Relaxed surfaces of Al13Ta2Hf2SiNa (P4/nmm)

Miller indices refer to the conventional cell with roughly a = 3.9 Å, c = 42.2 Å. A slab's termination, or an adsorbate's site, needn't be the most stable one. Unless it was free, the lattice is the bulk crystal's, which may come from another functional.

A (102) slab (130 Al, 20 Hf, 10 Na, 10 Si and 20 Ta atoms), relaxed in r2SCAN:
190
Lattice="3.8904 0 0 0 42.9895 0 0 0 37.6436" pbc="T T F"
Al 0.973 27.506 7.347
Al 2.918 29.102 7.807
Hf 0.973 31.087 8.251
Al 2.918 33.197 8.759
Al 0.973 24.274 8.884
Hf 2.918 26.367 9.159
Al 0.973 35.217 9.236
Al 2.918 37.306 9.634
Na 0.973 18.997 9.805
Al 0.973 28.542 9.783
Ta 0.973 39.277 10.101
Si 0.973 22.174 10.238
Al 2.918 30.682 10.185
Al 2.918 41.305 10.379
Al 0.973 32.786 10.638
Al 2.918 23.792 10.679
Al 0.973 0.547 10.802
Al 2.918 2.575 11.14
Ta 2.918 34.826 11.126
Al 0.973 26.001 11.166
Al 0.973 15.833 11.301
Si 2.918 17.351 11.353
Al 0.973 36.886 11.491
Ta 0.973 4.541 11.573
Al 2.918 28.056 11.646
Al 2.918 6.565 11.774
Al 2.918 38.957 11.906
Na 2.918 20.677 12.043
Al 0.973 9.422 12.114
Hf 0.973 30.215 12.107
Al 0.973 41.049 12.229
Al 2.918 11.209 12.432
Al 0.973 23.352 12.606
Al 2.918 32.365 12.55
Ta 2.918 0.117 12.656
Hf 0.973 13.284 12.758
Al 0.973 2.204 13.014
Al 0.973 34.411 12.971
Al 2.918 15.471 13.14
Hf 2.918 25.489 13.107
Al 2.918 4.309 13.391
Al 2.918 36.528 13.383
Al 0.973 6.413 13.626
Na 0.973 18.197 13.605
Al 0.973 27.662 13.568
Ta 0.973 38.6 13.796
Hf 2.918 8.63 13.959
Al 2.918 29.78 14.011
Al 2.918 40.682 14.141
Si 0.973 21.367 14.27
Al 0.973 10.822 14.435
Al 0.973 31.973 14.447
Al 0.973 42.777 14.514
Al 2.918 22.98 14.605
Al 2.918 12.903 14.726
Al 2.918 1.884 14.898
Ta 2.918 34.07 14.863
Al 0.973 15.112 15.115
Al 0.973 25.219 15.079
Ta 0.973 3.974 15.275
Al 0.973 36.157 15.254
Si 2.918 16.733 15.43
Al 2.918 27.266 15.497
Al 2.918 6.094 15.578
Al 2.918 38.244 15.654
Al 0.973 8.294 15.91
Hf 0.973 29.436 15.932
Na 2.918 19.86 16.018
Al 0.973 40.34 16.014
Al 2.918 10.454 16.327
Al 2.918 31.601 16.347
Ta 2.918 42.435 16.399
Al 0.973 22.568 16.566
Hf 0.973 12.666 16.726
Al 0.973 33.655 16.726
Al 0.973 1.556 16.766
Hf 2.918 24.712 17.004
Al 2.918 14.825 17.121
Al 2.918 35.794 17.127
Al 2.918 3.698 17.157
Al 0.973 26.902 17.434
Al 0.973 5.76 17.489
Ta 0.973 37.894 17.519
Na 0.973 17.493 17.624
Al 2.918 29.02 17.841
Hf 2.918 7.935 17.868
Al 2.918 39.996 17.888
Si 0.973 20.609 18.223
Al 0.973 31.235 18.242
Al 0.973 10.111 18.265
Al 0.973 42.103 18.259
Al 2.918 22.227 18.55
Al 2.918 1.21 18.641
Ta 2.918 33.353 18.617
Al 2.918 12.171 18.655
Ta 0.973 3.299 19.027
Al 0.973 24.481 18.988
Al 0.973 35.442 19.003
Al 0.973 14.425 19.094
Al 2.918 5.417 19.401
Si 2.918 16.043 19.42
Al 2.918 26.541 19.379
Al 2.918 37.539 19.385
Al 0.973 7.632 19.802
Hf 0.973 28.717 19.775
Al 0.973 39.646 19.755
Na 2.918 19.16 20.02
Ta 2.918 41.748 20.125
Al 2.918 9.751 20.209
Al 2.918 30.893 20.155
Al 0.973 0.858 20.517
Al 0.973 21.827 20.522
Al 0.973 32.954 20.487
Hf 0.973 11.94 20.639
Al 2.918 2.998 20.917
Hf 2.918 23.986 20.917
Al 2.918 35.097 20.877
Al 2.918 14.084 21.077
Ta 0.973 37.207 21.244
Al 0.973 5.051 21.297
Al 0.973 26.198 21.316
Na 0.973 16.793 21.626
Al 2.918 39.302 21.63
Hf 2.918 7.217 21.712
Al 2.918 28.358 21.733
Al 0.973 41.398 21.99
Al 0.973 9.386 22.146
Al 0.973 30.559 22.065
Si 0.973 19.919 22.214
Al 2.918 0.495 22.389
Ta 2.918 32.678 22.368
Al 2.918 21.541 22.529
Al 2.918 11.433 22.564
Al 0.973 34.768 22.746
Ta 0.973 2.583 22.78
Al 0.973 23.75 22.917
Al 0.973 13.672 23.038
Al 2.918 36.865 23.13
Al 2.918 4.68 23.197
Al 2.918 25.83 23.209
Si 2.918 15.286 23.373
Al 0.973 38.96 23.502
Al 0.973 6.872 23.633
Hf 0.973 28.022 23.685
Ta 2.918 41.042 23.847
Na 2.918 18.455 24.038
Al 2.918 30.239 24.018
Al 2.918 8.99 24.076
Al 0.973 0.124 24.26
Al 0.973 32.343 24.252
Hf 0.973 11.163 24.537
Al 0.973 21.181 24.504
Al 2.918 34.448 24.63
Al 2.918 2.242 24.673
Hf 2.918 23.369 24.886
Al 2.918 13.3 25.038
Ta 0.973 36.535 24.988
Al 0.973 4.287 25.093
Al 0.973 25.443 25.212
Al 2.918 38.593 25.414
Hf 2.918 6.438 25.536
Al 2.918 27.23 25.529
Na 0.973 15.975 25.6
Al 0.973 40.684 25.737
Al 0.973 30.087 25.869
Al 0.973 8.597 25.998
Ta 2.918 32.112 26.07
Al 2.918 42.756 26.152
Si 0.973 19.301 26.29
Al 2.918 20.82 26.342
Ta 0.973 1.827 26.518
Al 2.918 10.651 26.477
Al 0.973 34.078 26.504
Al 2.918 36.105 26.842
Al 2.918 3.867 27.006
Al 0.973 12.861 26.965
Al 0.973 38.336 27.265
Si 2.918 14.478 27.406
Al 0.973 5.97 27.459
Ta 2.918 40.365 27.542
Na 2.918 17.656 27.839
Al 2.918 8.111 27.86
Al 0.973 42.336 28.01
Al 2.918 1.435 28.408
Hf 0.973 10.285 28.485
Al 2.918 12.378 28.76
Al 0.973 3.455 28.885
Hf 2.918 5.565 29.392
Al 0.973 7.55 29.836
Al 2.918 9.146 30.297

A (101) slab (78 Al, 12 Hf, 6 Na, 6 Si and 12 Ta atoms), relaxed in r2SCAN:
114
Lattice="3.8904 0 0 0 42.4581 0 0 0 26.5923" pbc="T T F"
Al 0.973 11.214 7.432
Al 2.918 12.842 7.662
Hf 0.973 14.852 7.818
Al 0.973 33.903 7.768
Al 2.918 16.955 7.952
Na 0.973 20.117 8.013
Ta 2.918 35.9 8.057
Al 0.973 37.927 8.151
Si 0.973 23.323 8.419
Al 2.918 40.095 8.354
Al 0.973 42.284 8.551
Al 2.918 24.833 8.744
Ta 2.918 1.853 8.857
Al 0.973 3.888 8.947
Al 0.973 27.263 8.931
Al 2.918 6.084 9.142
Al 2.918 29.178 9.097
Hf 0.973 31.308 9.22
Al 0.973 8.13 9.331
Hf 2.918 10.34 9.352
Al 2.918 33.55 9.562
Al 0.973 12.597 9.71
Al 2.918 14.743 9.798
Al 0.973 16.912 9.873
Si 2.918 18.61 9.875
Al 0.973 35.659 9.874
Al 2.918 37.804 10.033
Ta 0.973 39.91 10.245
Na 2.918 21.898 10.306
Al 2.918 42.019 10.418
Al 0.973 1.67 10.677
Al 0.973 24.576 10.658
Al 2.918 3.793 10.83
Hf 2.918 26.788 10.862
Ta 0.973 5.896 11.057
Al 0.973 29.008 11.081
Al 2.918 8.014 11.211
Al 2.918 31.147 11.223
Al 0.973 10.238 11.37
Al 0.973 33.34 11.498
Al 2.918 12.394 11.601
Hf 0.973 14.647 11.779
Ta 2.918 35.474 11.761
Al 2.918 16.854 11.918
Al 0.973 37.603 11.951
Na 0.973 19.569 12.103
Al 2.918 39.729 12.121
Al 0.973 41.84 12.348
Si 0.973 22.759 12.533
Ta 2.918 1.488 12.575
Al 2.918 24.421 12.654
Al 0.973 3.604 12.755
Al 0.973 26.641 12.833
Al 2.918 5.765 12.941
Al 2.918 28.789 13.038
Al 0.973 7.865 13.157
Hf 0.973 30.986 13.229
Hf 2.918 10.046 13.363
Al 2.918 33.168 13.436
Al 0.973 12.244 13.554
Al 0.973 35.267 13.652
Al 2.918 14.392 13.759
Al 2.918 37.428 13.838
Al 0.973 16.611 13.938
Ta 0.973 39.544 14.017
Si 2.918 18.273 14.06
Al 2.918 41.65 14.245
Al 0.973 1.304 14.472
Na 2.918 21.464 14.49
Al 2.918 3.429 14.642
Al 0.973 24.178 14.675
Ta 0.973 5.559 14.831
Hf 2.918 26.385 14.813
Al 0.973 28.638 14.991
Al 2.918 7.692 15.094
Al 2.918 30.794 15.222
Al 0.973 9.885 15.369
Al 0.973 33.018 15.382
Al 2.918 12.024 15.512
Ta 2.918 35.136 15.535
Hf 0.973 14.245 15.731
Al 0.973 37.239 15.762
Al 2.918 16.456 15.934
Al 2.918 39.362 15.915
Al 0.973 41.471 16.174
Ta 2.918 1.122 16.347
Na 0.973 19.134 16.286
Al 0.973 3.228 16.559
Al 2.918 5.373 16.718
Si 0.973 22.422 16.717
Al 2.918 24.12 16.72
Al 0.973 26.289 16.794
Al 2.918 28.436 16.882
Al 0.973 7.482 17.031
Hf 0.973 30.693 17.24
Al 2.918 32.902 17.261
Hf 2.918 9.724 17.373
Al 0.973 11.854 17.495
Al 0.973 34.948 17.45
Al 2.918 37.144 17.645
Al 2.918 13.769 17.661
Ta 0.973 39.18 17.735
Al 0.973 16.199 17.848
Al 2.918 41.206 18.041
Al 0.973 0.937 18.238
Si 2.918 17.709 18.174
Al 2.918 3.105 18.441
Ta 0.973 5.132 18.536
Na 2.918 20.915 18.579
Al 0.973 24.077 18.64
Al 2.918 7.129 18.825
Hf 2.918 26.181 18.775
Al 0.973 28.19 18.93
Al 2.918 29.819 19.161

A (102) slab (78 Al, 12 Hf, 6 Na, 6 Si and 12 Ta atoms), relaxed in r2SCAN with the first 74 atoms held:
114
Lattice="3.8904 0 0 0 42.9895 0 0 0 30.8325" pbc="T T F"
Hf 2.918 25.461 11.72
Al 2.918 4.352 11.791
Al 2.918 36.536 11.78
Al 0.973 27.665 12.125
Al 0.973 6.401 12.168
Ta 0.973 38.621 12.164
Na 0.973 18.192 12.36
Al 2.918 29.794 12.517
Al 2.918 40.701 12.547
Hf 2.918 8.572 12.567
Si 0.973 21.35 12.941
Al 0.973 32.011 12.925
Al 0.973 42.787 12.931
Al 0.973 10.747 12.968
Al 2.918 22.97 13.239
Al 2.918 1.876 13.313
Al 2.918 12.805 13.347
Ta 2.918 34.108 13.311
Ta 0.973 3.952 13.695
Al 0.973 25.255 13.66
Al 0.973 36.184 13.693
Al 0.973 15.091 13.767
Al 2.918 27.313 14.039
Al 2.918 6.049 14.081
Si 2.918 16.71 14.065
Al 2.918 38.263 14.076
Hf 0.973 29.489 14.439
Al 0.973 8.267 14.489
Al 0.973 40.349 14.46
Na 2.918 19.868 14.646
Al 2.918 31.659 14.838
Ta 2.918 42.429 14.842
Al 2.918 10.395 14.881
Al 0.973 1.524 15.226
Al 0.973 22.618 15.152
Al 0.973 33.708 15.215
Hf 0.973 12.599 15.286
Hf 2.918 24.757 15.546
Al 2.918 3.648 15.617
Al 2.918 35.832 15.606
Al 2.918 14.739 15.68
Al 0.973 5.697 15.994
Al 0.973 26.961 15.952
Ta 0.973 37.917 15.99
Na 0.973 17.488 16.186
Al 2.918 29.09 16.343
Hf 2.918 7.868 16.394
Al 2.918 39.997 16.373
Al 0.973 10.043 16.794
Si 0.973 20.646 16.767
Al 0.973 31.307 16.751
Al 0.973 42.083 16.757
Al 2.918 1.172 17.139
Al 2.918 22.266 17.065
Ta 2.918 33.404 17.137
Al 2.918 12.101 17.173
Ta 0.973 3.248 17.521
Al 0.973 24.551 17.486
Al 0.973 35.48 17.519
Al 0.973 14.387 17.593
Al 2.918 5.345 17.907
Si 2.918 16.006 17.891
Al 2.918 26.609 17.865
Al 2.918 37.559 17.902
Al 0.973 7.562 18.315
Hf 0.973 28.785 18.265
Al 0.973 39.645 18.286
Na 2.918 19.164 18.472
Al 2.918 9.691 18.707
Al 2.918 30.955 18.665
Ta 2.918 41.725 18.669
Al 0.973 33.004 19.042
Al 0.973 0.82 19.052
Hf 0.973 11.895 19.113
Al 0.973 24.331 7.419
Hf 2.918 26.397 7.793
Al 0.973 28.423 8.221
Al 2.918 30.207 8.555
Si 0.973 22.245 8.794
Al 0.973 32.84 9.159
Al 2.918 23.858 9.27
Ta 2.918 34.82 9.639
Al 0.973 25.973 9.762
Al 0.973 36.829 9.903
Al 2.918 28.019 10.219
Al 2.918 38.888 10.297
Na 2.918 20.881 10.535
Hf 0.973 30.207 10.577
Al 0.973 41.113 10.701
Al 2.918 32.373 10.975
Ta 2.918 0.13 11.148
Al 0.973 23.336 11.205
Al 0.973 2.159 11.429
Al 0.973 34.422 11.434
Al 2.918 2.935 19.399
Al 2.918 35.198 19.404
Al 2.918 14.02 19.628
Ta 0.973 37.227 19.684
Al 0.973 4.983 19.857
Al 2.918 39.233 20.132
Hf 2.918 7.15 20.256
Na 0.973 16.475 20.297
Al 0.973 41.457 20.535
Al 0.973 9.337 20.614
Al 2.918 0.527 20.93
Al 2.918 11.383 21.07
Ta 0.973 2.536 21.194
Al 0.973 13.498 21.562
Al 2.918 4.516 21.673
Si 2.918 15.111 22.039
Al 0.973 7.149 22.277
Al 2.918 8.934 22.612
Hf 0.973 10.959 23.04
Al 2.918 13.026 23.414
